Relaxed crystal structures

K2Zn3SiAs4 (C222), relaxed in r2SCAN:
{"group": "C222", "cell": {"a": 5.713, "b": 14.348, "c": 5.692}, "sites": [["K", "4k", 0.25, 0.25, 0.2471], ["Zn", "2a", 0, 0, 0], ["Zn", "2b", 0, 0.5, 0], ["Zn", "2c", 0.5, 0, 0.5], ["Si", "2d", 0, 0, 0.5], ["As", "8l", 0.234, 0.1051, 0.7339]]}

KSi3As3 (Pbam), relaxed in r2SCAN:
{"group": "Pbam", "cell": {"a": 10.102, "b": 19.239, "c": 3.682}, "sites": [["K", "4g", 0.1873, 0.1968, 0], ["Si", "4g", 0.112, 0.9853, 0], ["Si", "4g", 0.1749, 0.8681, 0], ["Si", "4h", 0.0932, 0.4644, 0.5], ["As", "4g", 0.0876, 0.3862, 0], ["As", "4h", 0.1045, 0.8029, 0.5], ["As", "4h", 0.218, 0.041, 0.5]]}

Cs2SiAs2 (Ibam), relaxed in r2SCAN:
{"group": "Ibam", "cell": {"a": 7.67, "b": 14.614, "c": 6.451}, "sites": [["Cs", "8j", 0.1668, 0.3541, 0], ["Si", "4a", 0, 0, 0.25], ["As", "8j", 0.1534, 0.0902, 0]]}
